Relaxed structures: Pm-3m HoRh(110) on P63mc CdS(11-20)

6 cells of HoRh(110) on 2 of CdS(11-20), with [001] along [0001]; the film is strained by +0.4% and +0.2% in the plane and −0.2% along its normal. The learned potential PET-MAD placed the film on the substrate, for up to three pairs of terminations. DFT then relaxed up to 6 Å on each side of the interface, with the rest of the substrate held and the rest of the film rigid, and the same atoms of each slab alone.

The interface (36 Cd, 30 Ho, 30 Rh and 36 S atoms), relaxed in r2SCAN+rVV10:
132
Lattice="6.7608 0 0 0 14.3734 0 0 0 43.2" pbc="T T F"
S 0.743 2.268 7.239
S 4.123 4.918 7.243
S 0.743 9.455 7.239
S 4.123 12.104 7.243
Cd 3.047 2.802 7.858
Cd 6.428 4.382 7.857
Cd 3.047 9.989 7.858
Cd 6.428 11.569 7.857
Cd 6.753 1.165 9.361
Cd 3.371 6.02 9.364
Cd 6.753 8.352 9.361
Cd 3.371 13.207 9.364
S 4.187 1.238 9.461
S 0.806 5.948 9.46
S 4.187 8.425 9.461
S 0.806 13.135 9.46
S 0.809 2.373 11.482
S 4.19 4.813 11.483
S 0.809 9.56 11.482
S 4.19 11.999 11.483
Cd 3.357 2.417 11.554
Cd 6.738 4.767 11.554
Cd 3.357 9.604 11.554
Cd 6.738 11.954 11.554
Cd 0.003 1.198 13.579
S 4.223 1.198 13.579
S 0.842 5.989 13.579
Cd 3.383 5.989 13.579
Cd 0.003 8.384 13.579
S 4.223 8.384 13.579
S 0.842 13.176 13.579
Cd 3.383 13.176 13.579
S 0.842 2.396 15.654
Cd 3.383 2.396 15.654
Cd 0.003 4.791 15.654
S 4.223 4.791 15.654
S 0.842 9.582 15.654
Cd 3.383 9.582 15.654
Cd 0.003 11.978 15.654
S 4.223 11.978 15.654
Cd 0.003 1.198 17.729
S 4.223 1.198 17.729
S 0.842 5.989 17.729
Cd 3.383 5.989 17.729
Cd 0.003 8.384 17.729
S 4.223 8.384 17.729
S 0.842 13.176 17.729
Cd 3.383 13.176 17.729
Cd 3.344 2.465 19.745
Cd 6.725 4.722 19.746
S 0.819 9.622 19.794
Cd 3.346 9.551 19.775
S 4.199 11.933 19.791
Cd 6.726 12.004 19.772
S 0.819 2.352 19.86
S 4.199 4.836 19.861
S 4.272 1.149 21.702
S 0.89 6.034 21.705
S 4.21 8.361 21.831
Cd 6.759 8.403 21.835
S 0.831 13.195 21.827
Cd 3.381 13.153 21.831
Cd 0.05 1.261 22.051
Cd 3.429 5.921 22.054
Cd 3.665 9.616 23.918
Cd 0.287 11.943 23.916
Cd 3.669 1.592 24.057
Cd 0.282 5.578 24.057
S 0.692 9.316 24.149
S 4.07 12.241 24.145
S 0.597 2.31 24.311
S 3.979 4.867 24.311
Ho 5.592 3.523 26.09
Ho 2.212 3.653 26.088
Ho 5.634 8.32 26.139
Ho 2.253 13.232 26.14
Ho 2.176 8.226 26.223
Ho 5.556 13.323 26.223
Rh 3.914 10.717 26.348
Rh 0.533 10.837 26.345
Rh 0.563 1.011 26.384
Rh 3.944 6.166 26.385
Rh 3.874 1.194 26.582
Rh 0.493 5.987 26.581
Rh 0.529 3.585 28.594
Rh 3.91 3.59 28.596
Rh 0.524 8.375 28.607
Rh 3.918 8.372 28.582
Ho 2.224 10.77 28.58
Ho 5.605 10.778 28.58
Rh 0.538 13.177 28.582
Rh 3.904 13.175 28.607
Ho 2.196 1.227 28.659
Ho 5.622 1.233 28.672
Ho 2.242 5.942 28.672
Ho 5.577 5.949 28.658
Rh 0.53 1.191 30.986
Rh 3.911 1.191 30.986
Ho 2.22 3.587 30.986
Ho 5.601 3.587 30.986
Rh 0.53 5.982 30.986
Rh 3.911 5.982 30.986
Ho 2.22 8.378 30.986
Ho 5.601 8.378 30.986
Rh 0.53 10.774 30.986
Rh 3.911 10.774 30.986
Ho 2.22 13.169 30.986
Ho 5.601 13.169 30.986
Ho 2.223 1.189 33.395
Ho 5.603 1.189 33.395
Ho 2.223 5.98 33.395
Ho 5.603 5.98 33.395
Ho 2.223 10.771 33.395
Ho 5.603 10.771 33.395
Rh 0.531 3.584 33.48
Rh 3.911 3.584 33.48
Rh 0.531 8.375 33.48
Rh 3.911 8.375 33.48
Rh 0.531 13.166 33.48
Rh 3.911 13.166 33.48
Rh 0.533 1.183 35.613
Rh 3.913 1.183 35.613
Rh 0.533 5.974 35.613
Rh 3.913 5.974 35.613
Rh 0.533 10.766 35.613
Rh 3.913 10.766 35.613
Ho 2.222 3.586 35.874
Ho 5.602 3.586 35.874
Ho 2.222 8.377 35.874
Ho 5.602 8.377 35.874
Ho 2.222 13.168 35.874
Ho 5.602 13.168 35.874

The strained slab of Pm-3m HoRh(110) alone (30 Ho and 30 Rh atoms), relaxed in r2SCAN+rVV10:
60
Lattice="6.7608 0 0 0 14.3734 0 0 0 23.04" pbc="T T F"
Ho 2.219 3.588 6.729
Ho 5.599 3.588 6.729
Ho 2.219 8.379 6.729
Ho 5.599 8.379 6.729
Ho 2.219 13.17 6.729
Ho 5.599 13.17 6.729
Rh 0.529 1.19 6.977
Rh 3.909 1.19 6.977
Rh 0.529 5.981 6.977
Rh 3.909 5.981 6.977
Rh 0.529 10.772 6.977
Rh 3.909 10.772 6.977
Rh 0.528 3.588 9.101
Rh 3.909 3.588 9.101
Rh 0.528 8.379 9.101
Rh 3.909 8.379 9.101
Rh 0.528 13.17 9.101
Rh 3.909 13.17 9.101
Ho 2.219 1.192 9.15
Ho 5.599 1.192 9.15
Ho 2.219 5.984 9.15
Ho 5.599 5.984 9.15
Ho 2.219 10.775 9.15
Ho 5.599 10.775 9.15
Rh 0.528 1.192 11.518
Rh 3.909 1.192 11.518
Ho 2.219 3.588 11.518
Ho 5.599 3.588 11.518
Rh 0.528 5.984 11.518
Rh 3.909 5.984 11.518
Ho 2.219 8.379 11.518
Ho 5.599 8.379 11.518
Rh 0.528 10.775 11.518
Rh 3.909 10.775 11.518
Ho 2.219 13.17 11.518
Ho 5.599 13.17 11.518
Ho 2.221 1.19 13.926
Ho 5.602 1.19 13.926
Ho 2.221 5.981 13.926
Ho 5.602 5.981 13.926
Ho 2.221 10.772 13.926
Ho 5.602 10.772 13.926
Rh 0.529 3.585 14.012
Rh 3.909 3.585 14.012
Rh 0.529 8.376 14.012
Rh 3.909 8.376 14.012
Rh 0.529 13.167 14.012
Rh 3.909 13.167 14.012
Rh 0.531 1.184 16.144
Rh 3.911 1.184 16.144
Rh 0.531 5.976 16.144
Rh 3.911 5.976 16.144
Rh 0.531 10.767 16.144
Rh 3.911 10.767 16.144
Ho 2.22 3.587 16.406
Ho 5.601 3.587 16.406
Ho 2.22 8.378 16.406
Ho 5.601 8.378 16.406
Ho 2.22 13.169 16.406
Ho 5.601 13.169 16.406
